Relaxed structures from a DFT study of an O vacancy in amorphous In-Ga oxide (In:Ga = 1:5)

They can include metastable forms and reference structures, such as a clean host or a free molecule. Learned potentials proposed many of the starting structures, and made any amorphous part.

A periodic cell (Ga60In12O107), relaxed in HSE06:
179
Lattice="13.1346 0 0 0 13.1346 0 0 0 13.1346" pbc="T T T"
O 6.624 9.596 0.142
O 9.387 1.803 0.182
Ga 0.589 6.491 0.429
O 1.031 12.633 0.452
Ga 2.117 9.441 0.59
Ga 10.47 7.54 0.678
O 9.347 9.056 0.71
O 11.638 10.945 0.721
O 7.705 4.579 0.911
Ga 0.061 3.349 1.132
O 4.568 7.322 1.137
O 8.68 11.552 1.055
Ga 3.159 2.123 1.203
O 1.814 7.703 1.204
O 6.862 0.711 1.363
In 6.397 2.965 1.554
O 0.136 5.152 1.596
O 3.478 0.374 1.819
Ga 10.123 2.137 1.805
In 5.479 9.085 1.817
Ga 5.185 12.806 1.84
O 1.524 2.503 1.948
O 4.365 3.267 1.937
O 11.835 2.589 2.033
O 9.963 6.314 1.978
Ga 1.966 12.427 1.984
O 2.202 10.563 2.118
O 11.622 8.238 2.166
Ga 8.211 12.854 2.239
Ga 8.586 10.115 2.285
Ga 8.698 5.083 2.359
Ga 11.695 10.073 2.371
O 5.31 11.055 2.433
Ga 3.189 7.211 2.534
O 7.386 8.793 2.782
O 9.569 0.729 2.94
O 9.512 3.548 2.89
O 2.655 5.494 2.938
O 10.129 10.452 3.293
Ga 10.856 7.158 3.438
O 1.305 0.064 3.506
Ga 3.822 4.155 3.518
O 4.423 8.332 3.453
O 7.787 11.566 3.527
O 6.697 3.043 3.612
O 12.931 10.458 3.568
O 5.567 0.161 3.677
Ga 1.297 1.99 3.75
In 0.688 5.367 3.659
O 7.742 5.837 3.737
Ga 1.47 9.836 3.677
O 1.837 8.046 3.885
O 11.803 5.78 4.11
Ga 6.048 11.544 4.119
In 11.127 3.791 4.2
Ga 7.892 7.659 4.168
O 0.126 3.391 4.299
O 2.921 2.757 4.352
O 4.946 5.188 4.434
O 9.646 8.054 4.436
Ga 6.615 4.626 4.616
Ga 9.84 0.677 4.82
In 6.265 1.487 5.106
O 11.198 1.862 5.113
Ga 10.018 10.359 5.139
Ga 4.993 8.608 5.172
O 5.071 10.495 5.326
O 1.815 10.686 5.289
Ga 1.487 12.571 5.285
O 8.335 1.555 5.524
O 6.676 7.901 5.517
O 1.132 1.36 5.626
O 1.178 5.96 5.558
Ga 2.071 7.541 5.667
O 9.794 12.201 5.673
O 9.787 4.418 5.806
O 3.242 13.109 5.919
O 11.533 9.569 6
Ga 3.108 1.952 6.056
Ga 12.748 2.307 6.122
O 6.319 12.603 6.136
O 3.807 7.719 6.22
O 4.875 2.404 6.325
O 7.107 4.117 6.348
O 8.585 9.961 6.297
O 13.054 12.051 6.254
Ga 0.196 10.176 6.39
Ga 8.683 3.11 6.474
Ga 4.57 11.959 6.468
O 12.253 3.931 6.908
O 1.12 8.564 6.854
O 9.341 7.216 6.984
In 8.105 11.873 6.986
Ga 0.197 5.495 7.115
Ga 10.246 5.591 7.149
Ga 10.88 8.24 7.079
O 11.828 6.635 7.189
O 3.812 5.184 7.407
In 7.621 8.361 7.402
O 2.295 2.8 7.552
In 5.497 3.995 7.749
O 12.479 1.477 7.796
Ga 4.354 6.971 7.913
Ga 12.845 12.829 7.875
O 9.46 2.407 7.986
Ga 2.198 4.664 8.098
O 5.591 8.558 8.057
O 4.342 11.348 8.178
O 6.652 1.9 8.273
O 0.122 10.158 8.361
O 10.452 9.229 8.647
O 1.401 12.889 8.577
In 11.399 3.025 8.732
O 5.838 5.992 8.661
Ga 1.5 8.811 8.733
O 3.679 0.711 8.844
Ga 2.018 1.528 8.835
O 10.126 4.856 8.827
O 7.351 10.563 8.756
O 8.544 12.834 8.778
O 2.812 7.402 8.871
Ga 5.547 10.147 8.93
O 11.509 12.171 8.95
Ga 8.26 1.505 9.019
Ga 5.209 1.536 9.34
Ga 11.748 10.376 9.333
Ga 2.881 11.99 9.321
O 8.114 7.522 9.367
O 2.521 10.111 9.713
O 4.973 3.323 9.761
O 2.18 4.79 9.961
Ga 9.611 8.307 10.048
Ga 6.794 6.488 10.107
Ga 8.252 11.531 10.118
O 12.362 4.331 10.154
O 0.687 7.848 10.179
O 1.171 2.192 10.267
Ga 10.898 5.392 10.418
O 10.986 1.767 10.49
Ga 2.105 6.567 10.54
Ga 11.196 13.094 10.528
O 10.982 7.205 10.567
O 5.108 10.2 10.71
O 8.266 1.815 10.834
O 5.495 0.612 10.868
Ga 0.836 3.982 11.047
O 7.178 4.892 11.025
O 11.638 9.889 11.101
O 9.812 12.054 11.084
O 2.657 12.556 11.089
Ga 3.442 9.437 11.161
O 8.758 9.502 11.207
Ga 5.556 3.897 11.418
Ga 12.541 8.304 11.398
O 3.361 7.611 11.476
O 12.663 12.702 11.537
O 7.284 11.91 11.618
Ga 9.772 2.5 11.674
O 9.917 4.365 11.748
O 6.314 7.421 11.674
Ga 4.035 0.257 11.91
In 1.111 0.949 11.951
O 1.13 5.723 12.006
O 4.498 5.061 12.248
In 7.095 0.794 12.268
Ga 5.85 10.913 12.263
Ga 8.348 5.171 12.408
O 0.344 2.909 12.544
Ga 4.695 6.802 12.52
Ga 7.796 8.412 12.457
O 0.765 9.727 12.522
O 3.078 1.692 12.574
O 8.936 6.907 12.592
O 6.119 2.627 12.672
In 9.914 10.748 12.664
Ga 13.073 11.357 12.756
O 12.138 7.334 12.923
O 3.681 9.905 12.923
O 5.085 12.395 13.086
